Relaxed structures: Cmcm TiSi2(010) on Pnma Cd2GeAs4(001)

4 cells of TiSi2(010) on 1 of Cd2GeAs4(001), with [100] along [100]; the film is strained by +4.1% and +2.6% in the plane and −1.5% along its normal. The learned potential PET-MAD placed the film on the substrate, for up to three pairs of terminations. DFT then relaxed up to 6 Å on each side of the interface, with the rest of the substrate held and the rest of the film rigid, and the same atoms of each slab alone.

The interface (32 As, 16 Cd, 8 Ge, 32 Si and 16 Ti atoms), relaxed in r2SCAN+rVV10:
104
Lattice="7.2303 0 0 0 7.4164 0 0 0 50.4" pbc="T T F"
As 0.272 7.347 6.748
As 0.278 3.783 6.751
Cd 2.626 0.001 7.884
Cd 2.626 3.703 7.894
Ge 6.765 1.857 8.056
As 6.484 5.564 8.095
As 4.38 1.853 8.629
As 2.921 5.564 9.8
As 0.808 1.851 10.175
Ge 0.538 5.564 10.207
Cd 4.308 0.211 10.829
Cd 4.314 3.505 10.827
As 6.898 0.083 11.404
As 6.901 3.625 11.401
As 3.29 0.098 13.282
As 3.29 3.61 13.282
Cd 0.666 0.19 13.854
Cd 0.666 3.518 13.854
As 4.443 1.854 14.529
Ge 4.191 5.562 14.458
As 6.555 5.562 14.997
As 0.675 1.854 16.023
As 2.787 5.562 16.491
Ge 3.039 1.854 16.562
Cd 6.564 3.898 17.166
Cd 6.564 7.226 17.166
As 3.94 3.806 17.738
As 3.94 7.318 17.738
As 0.325 3.806 19.647
As 0.325 7.318 19.647
Cd 2.949 3.898 20.22
Cd 2.949 7.226 20.22
Ge 6.654 1.854 20.823
As 6.402 5.562 20.894
As 4.29 1.854 21.362
As 2.94 5.562 22.388
As 0.828 1.854 22.856
Ge 0.576 5.562 22.927
Cd 4.281 0.19 23.531
Cd 4.281 3.518 23.531
As 6.905 0.098 24.103
As 6.905 3.61 24.103
As 3.292 0.074 25.993
As 3.292 3.634 25.993
Cd 0.656 0.045 26.568
Cd 0.656 3.663 26.568
As 4.412 1.854 27.228
Ge 4.226 5.562 27.195
As 6.528 5.562 27.91
As 0.533 1.854 28.554
Ge 2.865 1.854 29.126
As 2.67 5.562 29.091
Cd 6.785 3.848 30.102
Cd 6.785 7.277 30.102
As 3.402 3.739 30.555
As 3.402 7.384 30.555
Si 7.003 5.561 32.371
Ti 1.633 3.762 32.56
Ti 5.162 3.767 32.582
Ti 1.633 7.361 32.56
Ti 5.162 7.357 32.582
Si 7.002 1.853 32.943
Si 3.402 1.853 33.088
Si 3.389 5.562 33.14
Si 7.01 3.818 34.432
Si 7.01 7.305 34.432
Si 3.393 0.011 34.646
Si 3.393 3.695 34.646
Ti 1.562 1.853 35.151
Ti 5.221 1.853 35.151
Ti 1.608 5.561 35.219
Ti 5.171 5.561 35.214
Si 1.581 0.002 37.126
Si 5.197 0.003 37.127
Si 7.005 1.853 37.149
Si 1.581 3.704 37.126
Si 5.197 3.704 37.127
Si 3.387 1.853 37.165
Si 3.389 5.561 37.183
Si 7.008 5.561 37.173
Ti 3.39 3.707 39.106
Ti 7.005 3.707 39.106
Ti 3.39 7.416 39.106
Ti 7.005 7.416 39.106
Si 1.583 1.853 39.694
Si 5.198 1.853 39.694
Si 1.583 5.561 39.694
Si 5.198 5.561 39.694
Si 1.581 0 41.284
Si 5.196 0 41.284
Si 1.581 3.709 41.284
Si 5.196 3.709 41.284
Ti 3.388 1.854 41.751
Ti 7.003 1.854 41.751
Ti 3.388 5.562 41.751
Ti 7.003 5.562 41.751
Si 3.388 0.007 43.734
Si 7.004 0.007 43.734
Si 3.388 3.716 43.734
Si 7.004 3.716 43.734
Si 1.577 1.851 43.756
Si 5.192 1.851 43.756
Si 1.577 5.559 43.756
Si 5.192 5.559 43.756

The strained slab of Cmcm TiSi2(010) alone (32 Si and 16 Ti atoms), relaxed in r2SCAN+rVV10:
48
Lattice="7.2303 0 0 0 7.4164 0 0 0 25.6" pbc="T T F"
Ti 1.567 0 7.246
Ti 5.182 0 7.246
Ti 1.567 3.708 7.246
Ti 5.182 3.708 7.246
Si 3.375 1.854 7.38
Si 6.99 1.854 7.38
Si 3.375 5.562 7.38
Si 6.99 5.562 7.38
Si 3.375 3.707 9.1
Si 6.99 3.707 9.1
Si 3.375 7.416 9.1
Si 6.99 7.416 9.1
Ti 1.567 1.853 9.728
Ti 5.182 1.853 9.728
Ti 1.567 5.561 9.728
Ti 5.182 5.561 9.728
Si 1.567 -0.001 11.684
Si 5.183 -0.001 11.684
Si 3.375 1.853 11.723
Si 6.99 1.853 11.723
Si 1.567 3.708 11.684
Si 5.183 3.708 11.684
Si 3.375 5.561 11.723
Si 6.99 5.561 11.723
Ti 3.375 3.707 13.656
Ti 6.99 3.707 13.656
Ti 3.375 7.416 13.656
Ti 6.99 7.416 13.656
Si 1.567 1.853 14.244
Si 5.182 1.853 14.244
Si 1.567 5.561 14.244
Si 5.182 5.561 14.244
Si 1.565 0.001 15.834
Si 5.181 0.001 15.834
Si 1.565 3.709 15.834
Si 5.181 3.709 15.834
Ti 3.373 1.854 16.301
Ti 6.988 1.854 16.301
Ti 3.373 5.562 16.301
Ti 6.988 5.562 16.301
Si 3.373 0.007 18.284
Si 6.988 0.007 18.284
Si 1.562 1.851 18.306
Si 5.177 1.851 18.306
Si 3.373 3.716 18.284
Si 6.988 3.716 18.284
Si 1.562 5.56 18.306
Si 5.177 5.56 18.306

The interface (32 As, 16 Cd, 8 Ge, 32 Si and 16 Ti atoms), relaxed in r2SCAN+rVV10:
104
Lattice="7.2303 0 0 0 7.4164 0 0 0 50.4" pbc="T T F"
As 0.278 3.783 6.644
As 0.272 7.347 6.641
Cd 2.626 0.001 7.777
Cd 2.626 3.703 7.787
Ge 6.765 1.857 7.95
As 6.484 5.564 7.989
As 4.38 1.853 8.523
As 2.921 5.564 9.693
As 0.808 1.851 10.068
Ge 0.538 5.564 10.1
Cd 4.308 0.211 10.722
Cd 4.314 3.505 10.72
As 6.898 0.083 11.297
As 6.901 3.625 11.294
As 3.29 0.098 13.175
As 3.29 3.61 13.175
Cd 0.666 0.19 13.748
Cd 0.666 3.518 13.748
As 4.443 1.854 14.422
Ge 4.191 5.562 14.351
As 6.555 5.562 14.89
As 0.675 1.854 15.916
As 2.787 5.562 16.385
Ge 3.039 1.854 16.456
Cd 6.564 3.898 17.059
Cd 6.564 7.226 17.059
As 3.94 3.806 17.631
As 3.94 7.318 17.631
As 0.325 3.806 19.54
As 0.325 7.318 19.54
Cd 2.949 3.898 20.113
Cd 2.949 7.226 20.113
Ge 6.654 1.854 20.716
As 6.402 5.562 20.787
As 4.29 1.854 21.256
As 2.94 5.562 22.281
As 0.828 1.854 22.75
Ge 0.576 5.562 22.821
Cd 4.281 0.19 23.424
Cd 4.281 3.518 23.424
As 6.905 0.098 23.997
As 6.905 3.61 23.997
As 3.218 0.146 25.854
As 3.226 3.587 25.855
Cd 0.59 0.161 26.527
Cd 0.59 3.629 26.51
Ge 4.16 5.578 26.958
As 4.404 1.863 27.113
As 6.459 5.606 27.713
As 0.538 1.948 28.703
As 2.551 5.604 28.753
Ge 2.931 1.913 29.107
Cd 7.115 4.223 30.099
Cd 7.041 7.173 30.087
As 3.611 3.968 30.378
As 3.583 7.277 30.381
Si 1.837 0.241 32.141
Si 1.883 4.01 32.158
Si 5.432 0.284 32.35
Si 5.381 3.994 32.299
Ti 0.032 2.138 32.737
Ti 0.004 5.836 32.723
Ti 3.625 5.894 32.85
Ti 3.607 2.126 32.855
Si 0.002 0.29 34.7
Si 3.626 0.285 34.738
Si 1.803 2.13 34.738
Si 5.433 2.139 34.739
Si 0.002 3.983 34.693
Si 3.621 3.986 34.724
Si 1.805 5.848 34.725
Si 5.427 5.838 34.746
Ti 1.8 0.284 36.725
Ti 5.439 0.283 36.725
Ti 1.804 3.996 36.719
Ti 5.436 3.996 36.725
Si 0.004 2.139 37.285
Si 3.619 2.139 37.285
Si 0.004 5.848 37.285
Si 3.619 5.848 37.285
Si 0.004 0.285 38.821
Si 3.619 0.285 38.821
Si 0.004 3.993 38.821
Si 3.619 3.993 38.821
Ti 1.811 2.14 39.377
Ti 5.427 2.14 39.377
Ti 1.811 5.848 39.377
Ti 5.427 5.848 39.377
Si 1.813 0.289 41.355
Si 5.428 0.289 41.355
Si 0.007 2.143 41.392
Si 3.622 2.143 41.392
Si 1.813 3.997 41.355
Si 5.428 3.997 41.355
Si 0.007 5.851 41.392
Si 3.622 5.851 41.392
Ti 0.004 0.283 43.325
Ti 3.619 0.283 43.325
Ti 0.004 3.991 43.325
Ti 3.619 3.991 43.325
Si 1.813 2.135 43.827
Si 5.428 2.135 43.827
Si 1.813 5.843 43.827
Si 5.428 5.843 43.827

The strained slab of Cmcm TiSi2(010) alone (32 Si and 16 Ti atoms), relaxed in r2SCAN+rVV10:
48
Lattice="7.2303 0 0 0 7.4164 0 0 0 25.6" pbc="T T F"
Si 1.776 0.314 7.103
Si 5.391 0.314 7.103
Si 1.776 4.022 7.103
Si 5.392 4.022 7.103
Ti 3.584 2.168 7.495
Ti 7.199 2.168 7.495
Ti 3.584 5.876 7.495
Ti 7.199 5.877 7.495
Si 3.584 0.314 9.45
Si 7.199 0.314 9.45
Si 3.584 4.022 9.45
Si 7.199 4.022 9.45
Si 1.776 2.168 9.461
Si 5.391 2.168 9.461
Si 1.776 5.876 9.461
Si 5.391 5.877 9.462
Ti 1.776 0.314 11.444
Ti 5.391 0.314 11.444
Ti 1.776 4.022 11.444
Ti 5.391 4.022 11.444
Si 3.584 2.168 12.035
Si 7.199 2.168 12.035
Si 3.584 5.876 12.035
Si 7.199 5.876 12.035
Si 3.584 0.314 13.571
Si 7.199 0.314 13.571
Si 3.584 4.022 13.571
Si 7.199 4.022 13.571
Ti 1.776 2.168 14.127
Ti 5.391 2.168 14.127
Ti 1.776 5.876 14.127
Ti 5.391 5.876 14.127
Si 1.777 0.318 16.105
Si 5.392 0.318 16.105
Si 3.587 2.172 16.142
Si 7.202 2.172 16.142
Si 1.777 4.026 16.105
Si 5.392 4.026 16.105
Si 3.587 5.88 16.142
Si 7.202 5.88 16.142
Ti 3.584 0.312 18.075
Ti 7.199 0.312 18.075
Ti 3.584 4.02 18.075
Ti 7.199 4.02 18.075
Si 1.777 2.164 18.577
Si 5.393 2.164 18.577
Si 1.777 5.872 18.577
Si 5.393 5.872 18.577

The interface (32 As, 16 Cd, 8 Ge, 32 Si and 16 Ti atoms), relaxed in r2SCAN+rVV10:
104
Lattice="7.2303 0 0 0 7.4164 0 0 0 50.4" pbc="T T F"
As 0.278 3.783 6.761
As 0.272 7.347 6.758
Cd 2.626 0.001 7.894
Cd 2.626 3.703 7.904
Ge 6.765 1.857 8.067
As 6.484 5.564 8.106
As 4.38 1.853 8.64
As 2.921 5.564 9.81
As 0.808 1.851 10.185
Ge 0.538 5.564 10.217
Cd 4.308 0.211 10.839
Cd 4.314 3.505 10.838
As 6.898 0.083 11.414
As 6.901 3.625 11.412
As 3.29 0.098 13.293
As 3.29 3.61 13.293
Cd 0.666 0.19 13.865
Cd 0.666 3.518 13.865
As 4.443 1.854 14.539
Ge 4.191 5.562 14.468
As 6.555 5.562 15.008
As 0.675 1.854 16.034
As 2.787 5.562 16.502
Ge 3.039 1.854 16.573
Cd 6.564 3.898 17.176
Cd 6.564 7.226 17.176
As 3.94 3.806 17.749
As 3.94 7.318 17.749
As 0.325 3.806 19.658
As 0.325 7.318 19.658
Cd 2.949 3.898 20.23
Cd 2.949 7.226 20.23
Ge 6.654 1.854 20.833
As 6.402 5.562 20.904
As 4.29 1.854 21.373
As 2.94 5.562 22.399
As 0.828 1.854 22.867
Ge 0.576 5.562 22.938
Cd 4.281 0.19 23.541
Cd 4.281 3.518 23.541
As 6.905 0.098 24.114
As 6.905 3.61 24.114
As 3.27 0.054 25.998
As 3.274 3.604 26.001
Cd 0.645 0.115 26.583
Cd 0.648 3.578 26.577
As 4.411 1.826 27.213
Ge 4.163 5.538 27.222
As 6.529 5.549 27.826
As 0.599 1.851 28.653
Ge 2.938 1.856 29.18
As 2.704 5.562 29.248
Cd 6.748 3.906 30.022
Cd 6.738 7.229 30.004
As 3.981 3.745 30.3
As 3.98 7.378 30.301
Si 3.48 3.357 32.608
Si 7.137 3.54 32.577
Si 3.499 7.061 32.62
Si 7.145 7.244 32.576
Si 1.64 1.744 32.742
Si 1.655 5.449 32.748
Si 5.362 1.754 32.771
Si 5.365 5.457 32.822
Ti 1.677 3.64 34.677
Ti 5.311 3.627 34.676
Ti 1.68 7.337 34.674
Ti 5.316 7.343 34.676
Si 7.117 1.775 35.243
Si 7.11 5.483 35.239
Si 3.485 1.772 35.254
Si 3.494 5.48 35.254
Si 3.498 3.626 36.807
Si 7.11 3.627 36.799
Si 3.5 7.334 36.806
Si 7.111 7.333 36.798
Ti 1.691 1.77 37.341
Ti 5.306 1.77 37.341
Ti 1.691 5.478 37.341
Ti 5.306 5.478 37.341
Si 3.498 1.77 39.325
Si 7.113 1.77 39.325
Si 1.69 3.624 39.298
Si 5.305 3.624 39.298
Si 3.498 5.478 39.325
Si 7.113 5.478 39.325
Si 1.69 7.332 39.298
Si 5.305 7.332 39.298
Ti 3.498 3.62 41.265
Ti 7.114 3.62 41.265
Ti 3.498 7.328 41.265
Ti 7.114 7.328 41.265
Si 1.689 1.769 41.852
Si 5.304 1.769 41.852
Si 1.689 5.478 41.852
Si 5.304 5.478 41.852
Si 1.689 3.627 43.555
Si 5.304 3.627 43.555
Si 1.689 7.335 43.555
Si 5.304 7.335 43.555
Ti 3.495 1.772 43.716
Ti 7.11 1.772 43.716
Ti 3.495 5.481 43.716
Ti 7.11 5.481 43.716

The strained slab of Cmcm TiSi2(010) alone (32 Si and 16 Ti atoms), relaxed in r2SCAN+rVV10:
48
Lattice="7.2303 0 0 0 7.4164 0 0 0 25.6" pbc="T T F"
Si 1.648 1.739 7.185
Si 5.264 1.739 7.185
Si 3.456 3.593 7.207
Si 7.071 3.593 7.207
Si 1.648 5.447 7.185
Si 5.264 5.447 7.185
Si 3.456 7.301 7.207
Si 7.071 7.301 7.207
Ti 1.649 3.592 9.287
Ti 5.264 3.592 9.287
Ti 1.649 7.3 9.287
Ti 5.264 7.3 9.287
Si 3.456 1.738 9.761
Si 7.071 1.738 9.761
Si 3.456 5.446 9.761
Si 7.071 5.446 9.761
Si 3.456 3.592 11.348
Si 7.072 3.592 11.348
Si 3.456 7.3 11.348
Si 7.072 7.3 11.348
Ti 1.649 1.738 11.935
Ti 5.264 1.738 11.935
Ti 1.649 5.446 11.935
Ti 5.264 5.446 11.935
Si 3.456 1.738 13.919
Si 7.071 1.738 13.919
Si 1.648 3.592 13.893
Si 5.263 3.592 13.893
Si 3.456 5.446 13.919
Si 7.071 5.446 13.919
Si 1.648 7.3 13.893
Si 5.263 7.3 13.893
Ti 3.457 3.588 15.859
Ti 7.072 3.588 15.859
Ti 3.457 7.296 15.859
Ti 7.072 7.296 15.859
Si 1.647 1.737 16.446
Si 5.262 1.737 16.446
Si 1.647 5.446 16.446
Si 5.262 5.446 16.446
Si 1.647 3.595 18.15
Si 5.263 3.595 18.15
Si 1.647 7.303 18.15
Si 5.263 7.303 18.15
Ti 3.453 1.74 18.311
Ti 7.068 1.74 18.311
Ti 3.453 5.449 18.311
Ti 7.068 5.449 18.311
